Relaxed structures from a DFT study of NHN adsorbed on N/Ti-terminated TiN(100)

They can include metastable forms and reference structures, such as a clean host or a free molecule. Learned potentials proposed many of the starting structures, and made any amorphous part.

A slab (HN50Ti48), relaxed in rev-vdW-DF2 with the first 48 atoms held:
99
Lattice="10.7848 0 0 -4.148 9.9552 0 0 0 22.5" pbc="T T F"
N 0.01 0 6
Ti 2.084 0.415 6
N 4.158 0.83 6
Ti 6.232 1.244 6
N 8.306 1.659 6
Ti -0.405 2.074 6
N 1.669 2.489 6
Ti 3.743 2.904 6
N 5.817 3.318 6
Ti 7.891 3.733 6
N -0.82 4.148 6
Ti 1.254 4.563 6
N 3.328 4.978 6
Ti 5.402 5.392 6
N 7.476 5.807 6
Ti -1.234 6.222 6
N 0.84 6.637 6
Ti 2.914 7.052 6
N 4.988 7.466 6
Ti 7.062 7.881 6
N -1.649 8.296 6
Ti 0.425 8.711 6
N 2.499 9.126 6
Ti 4.573 9.54 6
Ti 0.01 0 8.115
N 2.084 0.415 8.115
Ti 4.158 0.83 8.115
N 6.232 1.244 8.115
Ti 8.306 1.659 8.115
N -0.405 2.074 8.115
Ti 1.669 2.489 8.115
N 3.743 2.904 8.115
Ti 5.817 3.318 8.115
N 7.891 3.733 8.115
Ti -0.82 4.148 8.115
N 1.254 4.563 8.115
Ti 3.328 4.978 8.115
N 5.402 5.392 8.115
Ti 7.476 5.807 8.115
N -1.234 6.222 8.115
Ti 0.84 6.637 8.115
N 2.914 7.052 8.115
Ti 4.988 7.466 8.115
N 7.062 7.881 8.115
Ti -1.649 8.296 8.115
N 0.425 8.711 8.115
Ti 2.499 9.126 8.115
N 4.573 9.54 8.115
N 0.004 -0.001 10.244
Ti 2.086 0.415 10.21
N 4.162 0.828 10.245
Ti 6.253 1.218 10.225
Ti -0.428 2.071 10.229
N 1.663 2.486 10.242
Ti 3.744 2.9 10.218
N 5.819 3.313 10.244
Ti 7.898 3.711 10.229
N -0.82 4.147 10.25
Ti 1.254 4.559 10.22
N 3.327 4.983 10.244
Ti 5.402 5.394 10.21
N 7.476 5.8 10.243
Ti -1.237 6.221 10.22
N 0.839 6.636 10.249
Ti 2.908 7.079 10.225
N 4.985 7.469 10.245
Ti 7.058 7.88 10.218
N -1.644 8.297 10.244
Ti 0.452 8.716 10.225
Ti 4.54 9.55 10.225
N 8.304 1.656 10.261
N 2.499 9.126 10.268
Ti 0.014 0.001 12.231
Ti 4.147 0.828 12.232
Ti 1.669 2.487 12.233
Ti 5.816 3.322 12.231
Ti -0.821 4.146 12.244
Ti 3.328 4.971 12.233
Ti 7.475 5.806 12.233
Ti 0.842 6.64 12.243
Ti 4.99 7.455 12.232
Ti -1.655 8.293 12.233
N 6.188 1.28 12.272
N 4.622 9.513 12.273
N 2.083 0.412 12.379
Ti 8.308 1.662 12.409
N -0.397 2.075 12.397
N 3.74 2.903 12.383
N 7.889 3.741 12.397
N 1.254 4.562 12.383
N 5.4 5.391 12.379
N -1.235 6.222 12.383
N 2.913 7.035 12.385
N 7.062 7.878 12.383
N 0.409 8.704 12.385
Ti 2.514 9.148 12.5
N 2.977 9.844 14.289
N 7.827 0.944 14.385
H 8.025 1.242 15.362

A slab (HN50Ti48), relaxed in rev-vdW-DF2 with the first 48 atoms held:
99
Lattice="10.7848 0 0 -4.148 9.9552 0 0 0 22.5" pbc="T T F"
N 0.01 0 6
Ti 2.084 0.415 6
N 4.158 0.83 6
Ti 6.232 1.244 6
N 8.306 1.659 6
Ti -0.405 2.074 6
N 1.669 2.489 6
Ti 3.743 2.904 6
N 5.817 3.318 6
Ti 7.891 3.733 6
N -0.82 4.148 6
Ti 1.254 4.563 6
N 3.328 4.978 6
Ti 5.402 5.392 6
N 7.476 5.807 6
Ti -1.234 6.222 6
N 0.84 6.637 6
Ti 2.914 7.052 6
N 4.988 7.466 6
Ti 7.062 7.881 6
N -1.649 8.296 6
Ti 0.425 8.711 6
N 2.499 9.126 6
Ti 4.573 9.54 6
Ti 0.01 0 8.115
N 2.084 0.415 8.115
Ti 4.158 0.83 8.115
N 6.232 1.244 8.115
Ti 8.306 1.659 8.115
N -0.405 2.074 8.115
Ti 1.669 2.489 8.115
N 3.743 2.904 8.115
Ti 5.817 3.318 8.115
N 7.891 3.733 8.115
Ti -0.82 4.148 8.115
N 1.254 4.563 8.115
Ti 3.328 4.978 8.115
N 5.402 5.392 8.115
Ti 7.476 5.807 8.115
N -1.234 6.222 8.115
Ti 0.84 6.637 8.115
N 2.914 7.052 8.115
Ti 4.988 7.466 8.115
N 7.062 7.881 8.115
Ti -1.649 8.296 8.115
N 0.425 8.711 8.115
Ti 2.499 9.126 8.115
N 4.573 9.54 8.115
Ti 2.098 0.424 10.216
N 4.163 0.827 10.245
Ti 6.231 1.208 10.224
N 8.304 1.66 10.248
Ti -0.398 2.084 10.223
N 1.671 2.488 10.239
Ti 3.74 2.887 10.216
N 5.817 3.319 10.247
Ti 7.893 3.749 10.218
N -0.822 4.149 10.241
Ti 1.248 4.553 10.223
N 3.329 4.98 10.246
Ti 5.403 5.427 10.226
N 7.47 5.811 10.246
Ti -1.249 6.214 10.218
N 0.838 6.639 10.247
Ti 2.929 7.091 10.225
Ti 7.03 7.867 10.226
N -1.65 8.296 10.247
Ti 0.458 8.726 10.224
Ti 4.542 9.511 10.226
N -4.14 9.954 10.247
N 4.982 7.47 10.26
N 2.5 9.125 10.268
Ti 0.014 0.004 12.231
Ti 4.164 0.826 12.243
Ti 8.306 1.672 12.232
Ti 1.671 2.488 12.236
Ti 5.814 3.324 12.231
Ti -0.821 4.149 12.237
Ti 3.326 4.973 12.231
Ti 7.473 5.81 12.244
Ti 0.827 6.631 12.232
Ti -1.655 8.297 12.231
N 2.884 6.998 12.272
N 4.61 9.588 12.271
N 2.086 0.414 12.38
N 6.228 1.262 12.383
N -0.406 2.075 12.387
N 3.745 2.903 12.38
N 7.887 3.736 12.384
N 1.252 4.562 12.387
N 5.4 5.384 12.395
N -1.238 6.225 12.384
Ti 4.988 7.466 12.412
N 7.068 7.886 12.395
N 0.407 8.708 12.383
Ti 2.522 9.11 12.502
N 3.217 8.646 14.284
N 4.273 7.942 14.382
H 4.569 7.747 15.358

A slab (HN50Ti48), relaxed in rev-vdW-DF2 with the first 48 atoms held:
99
Lattice="10.7848 0 0 -4.148 9.9552 0 0 0 22.5" pbc="T T F"
N 0.01 0 6
Ti 2.084 0.415 6
N 4.158 0.83 6
Ti 6.232 1.244 6
N 8.306 1.659 6
Ti -0.405 2.074 6
N 1.669 2.489 6
Ti 3.743 2.904 6
N 5.817 3.318 6
Ti 7.891 3.733 6
N -0.82 4.148 6
Ti 1.254 4.563 6
N 3.328 4.978 6
Ti 5.402 5.392 6
N 7.476 5.807 6
Ti -1.234 6.222 6
N 0.84 6.637 6
Ti 2.914 7.052 6
N 4.988 7.466 6
Ti 7.062 7.881 6
N -1.649 8.296 6
Ti 0.425 8.711 6
N 2.499 9.126 6
Ti 4.573 9.54 6
Ti 0.01 0 8.115
N 2.084 0.415 8.115
Ti 4.158 0.83 8.115
N 6.232 1.244 8.115
Ti 8.306 1.659 8.115
N -0.405 2.074 8.115
Ti 1.669 2.489 8.115
N 3.743 2.904 8.115
Ti 5.817 3.318 8.115
N 7.891 3.733 8.115
Ti -0.82 4.148 8.115
N 1.254 4.563 8.115
Ti 3.328 4.978 8.115
N 5.402 5.392 8.115
Ti 7.476 5.807 8.115
N -1.234 6.222 8.115
Ti 0.84 6.637 8.115
N 2.914 7.052 8.115
Ti 4.988 7.466 8.115
N 7.062 7.881 8.115
Ti -1.649 8.296 8.115
N 0.425 8.711 8.115
Ti 2.499 9.126 8.115
N 4.573 9.54 8.115
N 0.01 0 10.249
Ti 2.079 0.462 10.244
N 4.154 0.831 10.246
Ti 6.22 1.234 10.217
N 8.309 1.66 10.244
Ti -0.375 2.085 10.216
Ti 3.717 2.893 10.215
N 5.815 3.317 10.244
Ti 7.902 3.743 10.216
N -0.815 4.146 10.247
Ti 1.26 4.516 10.244
N 3.329 4.978 10.248
Ti 5.408 5.399 10.222
N 7.479 5.808 10.24
Ti -1.236 6.213 10.218
N 0.841 6.629 10.245
Ti 2.915 7.06 10.219
N 4.988 7.466 10.242
Ti 7.061 7.874 10.219
N -1.65 8.304 10.245
Ti 0.426 8.72 10.217
N 2.497 9.125 10.24
Ti 4.567 9.534 10.222
N 1.67 2.489 10.253
Ti 4.165 0.831 12.24
Ti 8.298 1.656 12.229
Ti 5.826 3.322 12.228
Ti -0.827 4.145 12.241
Ti 3.339 4.981 12.239
Ti 7.479 5.809 12.235
Ti 0.839 6.634 12.234
Ti 4.988 7.467 12.237
Ti -1.65 8.299 12.234
Ti 2.497 9.124 12.235
Ti -4.148 9.953 12.239
N -0.45 2.062 12.32
N 3.785 2.914 12.333
N 2.088 0.389 12.385
N 6.231 1.246 12.384
N 7.893 3.731 12.383
N 1.251 4.59 12.384
N 5.404 5.392 12.388
N -1.234 6.223 12.381
N 2.913 7.052 12.383
N 7.062 7.881 12.383
N 0.424 8.71 12.382
N 4.571 9.541 12.385
Ti 1.673 2.49 12.519
N 1.545 2.474 14.413
N 1.126 2.406 15.561
H 1.889 2.544 16.278

A slab (HN50Ti48), relaxed in rev-vdW-DF2 with the first 48 atoms held:
99
Lattice="10.7848 0 0 -4.148 9.9552 0 0 0 22.5" pbc="T T F"
N 0.01 0 6
Ti 2.084 0.415 6
N 4.158 0.83 6
Ti 6.232 1.244 6
N 8.306 1.659 6
Ti -0.405 2.074 6
N 1.669 2.489 6
Ti 3.743 2.904 6
N 5.817 3.318 6
Ti 7.891 3.733 6
N -0.82 4.148 6
Ti 1.254 4.563 6
N 3.328 4.978 6
Ti 5.402 5.392 6
N 7.476 5.807 6
Ti -1.234 6.222 6
N 0.84 6.637 6
Ti 2.914 7.052 6
N 4.988 7.466 6
Ti 7.062 7.881 6
N -1.649 8.296 6
Ti 0.425 8.711 6
N 2.499 9.126 6
Ti 4.573 9.54 6
Ti 0.01 0 8.115
N 2.084 0.415 8.115
Ti 4.158 0.83 8.115
N 6.232 1.244 8.115
Ti 8.306 1.659 8.115
N -0.405 2.074 8.115
Ti 1.669 2.489 8.115
N 3.743 2.904 8.115
Ti 5.817 3.318 8.115
N 7.891 3.733 8.115
Ti -0.82 4.148 8.115
N 1.254 4.563 8.115
Ti 3.328 4.978 8.115
N 5.402 5.392 8.115
Ti 7.476 5.807 8.115
N -1.234 6.222 8.115
Ti 0.84 6.637 8.115
N 2.914 7.052 8.115
Ti 4.988 7.466 8.115
N 7.062 7.881 8.115
Ti -1.649 8.296 8.115
N 0.425 8.711 8.115
Ti 2.499 9.126 8.115
N 4.573 9.54 8.115
N 0.005 0.001 10.247
Ti 2.071 0.405 10.214
N 4.161 0.831 10.243
Ti 6.271 1.256 10.218
Ti -0.445 2.061 10.215
N 1.667 2.487 10.242
Ti 3.756 2.913 10.214
N 5.822 3.317 10.244
Ti 7.897 3.684 10.229
N -0.818 4.15 10.249
Ti 1.262 4.569 10.22
N 3.331 4.978 10.24
Ti 5.402 5.383 10.223
N 7.477 5.798 10.248
Ti -1.235 6.229 10.223
N 0.839 6.636 10.244
Ti 2.913 7.045 10.223
N 4.986 7.475 10.248
Ti 7.062 7.891 10.223
N -1.653 8.295 10.24
Ti 0.416 8.704 10.221
N 2.497 9.124 10.246
Ti 4.568 9.589 10.229
N 8.306 1.659 10.283
Ti 0.005 0.016 12.243
Ti 4.142 0.824 12.224
Ti 1.684 2.495 12.225
Ti 5.819 3.308 12.236
Ti -0.815 4.132 12.242
Ti 3.331 4.979 12.235
Ti 7.478 5.818 12.233
Ti 0.838 6.636 12.239
Ti 4.987 7.454 12.233
Ti -1.654 8.296 12.236
Ti 2.494 9.135 12.234
N 6.184 1.233 12.313
N -0.355 2.086 12.285
N 2.081 0.418 12.384
N 3.746 2.9 12.385
N 7.892 3.736 12.364
N 1.255 4.561 12.385
N 5.407 5.395 12.388
N -1.237 6.219 12.386
N 2.915 7.054 12.387
N 7.057 7.879 12.386
N 0.423 8.713 12.387
N 4.569 9.537 12.364
Ti 8.313 1.661 12.716
N 7.813 1.561 14.637
N 9.044 1.809 14.596
H 7.314 1.459 15.543

A slab (HN50Ti48), relaxed in rev-vdW-DF2 with the first 48 atoms held:
99
Lattice="10.7848 0 0 -4.148 9.9552 0 0 0 22.5" pbc="T T F"
N 0.01 0 6
Ti 2.084 0.415 6
N 4.158 0.83 6
Ti 6.232 1.244 6
N 8.306 1.659 6
Ti -0.405 2.074 6
N 1.669 2.489 6
Ti 3.743 2.904 6
N 5.817 3.318 6
Ti 7.891 3.733 6
N -0.82 4.148 6
Ti 1.254 4.563 6
N 3.328 4.978 6
Ti 5.402 5.392 6
N 7.476 5.807 6
Ti -1.234 6.222 6
N 0.84 6.637 6
Ti 2.914 7.052 6
N 4.988 7.466 6
Ti 7.062 7.881 6
N -1.649 8.296 6
Ti 0.425 8.711 6
N 2.499 9.126 6
Ti 4.573 9.54 6
Ti 0.01 0 8.115
N 2.084 0.415 8.115
Ti 4.158 0.83 8.115
N 6.232 1.244 8.115
Ti 8.306 1.659 8.115
N -0.405 2.074 8.115
Ti 1.669 2.489 8.115
N 3.743 2.904 8.115
Ti 5.817 3.318 8.115
N 7.891 3.733 8.115
Ti -0.82 4.148 8.115
N 1.254 4.563 8.115
Ti 3.328 4.978 8.115
N 5.402 5.392 8.115
Ti 7.476 5.807 8.115
N -1.234 6.222 8.115
Ti 0.84 6.637 8.115
N 2.914 7.052 8.115
Ti 4.988 7.466 8.115
N 7.062 7.881 8.115
Ti -1.649 8.296 8.115
N 0.425 8.711 8.115
Ti 2.499 9.126 8.115
N 4.573 9.54 8.115
N 0.019 0.003 10.248
Ti 2.131 0.428 10.229
Ti 6.185 1.23 10.229
N 8.297 1.657 10.248
Ti -0.396 2.078 10.223
N 1.673 2.485 10.244
Ti 3.747 2.863 10.218
N 5.818 3.321 10.246
Ti 7.897 3.736 10.223
N -0.819 4.145 10.24
Ti 1.251 4.547 10.214
N 3.328 4.974 10.243
Ti 5.405 5.403 10.221
N 7.476 5.808 10.244
Ti -1.237 6.213 10.22
N 0.84 6.639 10.242
Ti 2.917 7.067 10.215
N 4.987 7.47 10.24
Ti 7.055 7.879 10.223
N -1.65 8.294 10.249
Ti 0.421 8.752 10.215
N 2.496 9.129 10.247
Ti 4.564 9.537 10.223
N 4.158 0.83 10.283
Ti 8.317 1.664 12.233
Ti 1.68 2.492 12.236
Ti 5.806 3.319 12.234
Ti -0.82 4.145 12.235
Ti 3.328 4.995 12.224
Ti 7.477 5.809 12.239
Ti 0.839 6.62 12.225
Ti 4.985 7.471 12.236
Ti -1.632 8.298 12.242
Ti 2.482 9.124 12.243
Ti 6.637 9.949 12.233
N 3.735 2.952 12.313
N 0.433 8.659 12.284
N 2.081 0.413 12.364
N 6.234 1.25 12.364
N -0.405 2.069 12.388
N 7.889 3.73 12.387
N 1.258 4.562 12.385
N 5.4 5.393 12.387
N -1.232 6.222 12.385
N 2.909 7.053 12.384
N 7.064 7.885 12.386
N 4.573 9.546 12.386
Ti 4.159 0.823 12.715
N 4.305 0.091 14.594
N 4.061 1.323 14.636
H 3.967 1.824 15.542
